Relaxed structures: P4/nmm SrHCl(001) on Pm-3m BaSnO3(110)

3 cells of SrHCl(001) on 2 of BaSnO3(110), with [100] along [001]; the film is strained by +0.9% and −4.8% in the plane and +2.3% along its normal. The learned potential PET-MAD placed the film on the substrate, for up to three pairs of terminations. DFT then relaxed up to 6 Å on each side of the interface, with the rest of the substrate held and the rest of the film rigid, and the same atoms of each slab alone.

The interface (14 Ba, 18 Cl, 18 H, 42 O, 14 Sn and 18 Sr atoms), relaxed in r2SCAN+rVV10:
124
Lattice="4.1233 0 0 0 11.6624 0 0 0 56" pbc="T T F"
O 2.063 4.471 7.534
O 2.063 10.302 7.534
Ba 0.001 5.684 8.543
Ba 0.001 11.515 8.543
O 0.001 2.621 8.686
O 0.001 8.452 8.686
Sn 2.063 2.974 8.783
Sn 2.063 8.805 8.783
O 2.062 1.304 9.982
O 2.062 7.136 9.982
O 2.058 4.23 10.354
O 2.058 10.061 10.354
O 4.123 0.017 11.613
Sn 2.061 5.826 11.617
O 4.123 5.848 11.613
Sn 2.061 11.657 11.617
Ba 4.121 2.889 11.664
Ba 4.121 8.72 11.664
O 2.062 1.458 13.086
O 2.062 4.373 13.086
O 2.062 7.289 13.086
O 2.062 10.205 13.086
Ba 0 0 14.544
O 0 2.916 14.544
Sn 2.062 2.916 14.544
Ba 0 5.831 14.544
O 0 8.747 14.544
Sn 2.062 8.747 14.544
O 2.062 1.458 16.002
O 2.062 4.373 16.002
O 2.062 7.289 16.002
O 2.062 10.205 16.002
O 0 0 17.46
Sn 2.062 0 17.46
Ba 0 2.916 17.46
O 0 5.831 17.46
Sn 2.062 5.831 17.46
Ba 0 8.747 17.46
O 2.062 1.458 18.918
O 2.062 4.373 18.918
O 2.062 7.289 18.918
O 2.062 10.205 18.918
Ba 0 0 20.375
O 0 2.916 20.375
Sn 2.062 2.916 20.375
Ba 0 5.831 20.375
O 0 8.747 20.375
Sn 2.062 8.747 20.375
O 2.062 1.458 21.833
O 2.062 4.373 21.833
O 2.062 7.289 21.833
O 2.062 10.205 21.833
Ba 0 2.905 23.24
O 0 0.006 23.267
Sn 2.062 5.845 23.317
O 0 5.861 23.291
Ba 0 8.72 23.284
Sn 2.062 11.647 23.277
O 2.062 4.322 24.649
O 2.062 10.085 24.584
O 2.062 1.297 24.866
O 2.062 7.141 24.991
O 0 2.736 25.965
Sn 2.062 2.906 26.086
O 0 8.555 26.123
Sn 2.062 8.847 26.175
Ba 0 11.55 26.252
Ba 0 5.633 26.368
O 2.062 10.369 27.423
O 2.062 4.125 27.576
Cl 0.002 1.317 28.985
Cl 0.001 5.5 29.433
Cl 0.001 8.864 29.352
Sr 2.063 3.382 30.07
Sr 2.063 10.932 30.075
Sr 2.063 7.197 30.676
H 2.063 1.329 31.524
H 0.002 3.285 31.57
H 0.001 11.044 31.581
H 2.063 5.139 31.798
H 2.063 9.22 31.818
H 0.001 7.179 31.938
Sr 0.002 1.335 32.996
Sr 0.002 5.163 33.198
Sr 0.002 9.181 33.209
Cl 2.063 3.283 34.203
Cl 2.063 7.171 34.203
Cl 2.063 11.058 34.203
Cl 0.002 1.339 36.285
Cl 0.002 5.227 36.285
Cl 0.002 9.114 36.285
Sr 2.063 3.283 37.353
Sr 2.063 7.171 37.353
Sr 2.063 11.058 37.353
H 2.063 1.339 38.805
H 0.002 3.283 38.786
H 2.063 5.227 38.805
H 0.002 7.171 38.786
H 2.063 9.114 38.805
H 0.002 11.058 38.786
Sr 0.002 1.34 40.238
Sr 0.002 5.227 40.238
Sr 0.002 9.114 40.238
Cl 2.063 3.283 41.305
Cl 2.063 7.171 41.305
Cl 2.063 11.058 41.305
Cl 0.002 1.339 43.388
Cl 0.002 5.227 43.388
Cl 0.002 9.114 43.388
Sr 2.062 3.286 44.471
Sr 2.062 7.173 44.471
Sr 2.062 11.061 44.471
H 2.063 1.342 45.911
H 0.004 3.284 45.894
H 2.063 5.229 45.911
H 0.004 7.171 45.894
H 2.063 9.117 45.911
H 0.004 11.059 45.894
Sr 0.007 1.343 47.337
Sr 0.007 5.23 47.337
Sr 0.007 9.118 47.337
Cl 2.067 3.288 48.487
Cl 2.067 7.176 48.487
Cl 2.067 11.063 48.487

The strained slab of P4/nmm SrHCl(001) alone (18 Cl, 18 H and 18 Sr atoms), relaxed in r2SCAN+rVV10:
54
Lattice="4.1233 0 0 0 11.6624 0 0 0 33.6" pbc="T T F"
Cl 0.002 1.3 7.14
Cl 0.002 5.187 7.14
Cl 0.002 9.074 7.14
Sr 2.063 3.243 8.275
Sr 2.063 7.13 8.275
Sr 2.064 11.018 8.275
H 2.063 1.299 9.717
H 0.001 3.242 9.698
H 2.063 5.186 9.717
H 0.001 7.13 9.697
H 2.063 9.074 9.717
H 0.001 11.017 9.697
Sr 0.001 1.298 11.144
Sr 0.002 5.185 11.144
Sr 0.002 9.073 11.144
Cl 2.063 3.241 12.208
Cl 2.063 7.128 12.208
Cl 2.063 11.015 12.208
Cl 0.001 1.297 14.291
Cl 0.001 5.184 14.291
Cl 0.001 9.072 14.291
Sr 2.063 3.241 15.358
Sr 2.063 7.128 15.358
Sr 2.063 11.016 15.358
H 2.063 1.297 16.81
H 0.001 3.241 16.792
H 2.063 5.184 16.81
H 0.001 7.128 16.792
H 2.063 9.072 16.81
H 0.001 11.015 16.792
Sr 0.001 1.297 18.243
Sr 0.001 5.184 18.243
Sr 0.001 9.072 18.243
Cl 2.063 3.241 19.31
Cl 2.063 7.128 19.31
Cl 2.063 11.015 19.31
Cl 0.001 1.297 21.393
Cl 0.001 5.184 21.393
Cl 0.001 9.072 21.393
Sr 2.062 3.243 22.476
Sr 2.062 7.131 22.476
Sr 2.062 11.018 22.476
H 2.062 1.299 23.916
H 0.003 3.241 23.899
H 2.062 5.187 23.916
H 0.003 7.129 23.899
H 2.062 9.074 23.916
H 0.003 11.016 23.899
Sr 0.006 1.3 25.342
Sr 0.006 5.188 25.342
Sr 0.006 9.075 25.342
Cl 2.067 3.246 26.492
Cl 2.067 7.133 26.492
Cl 2.067 11.021 26.492
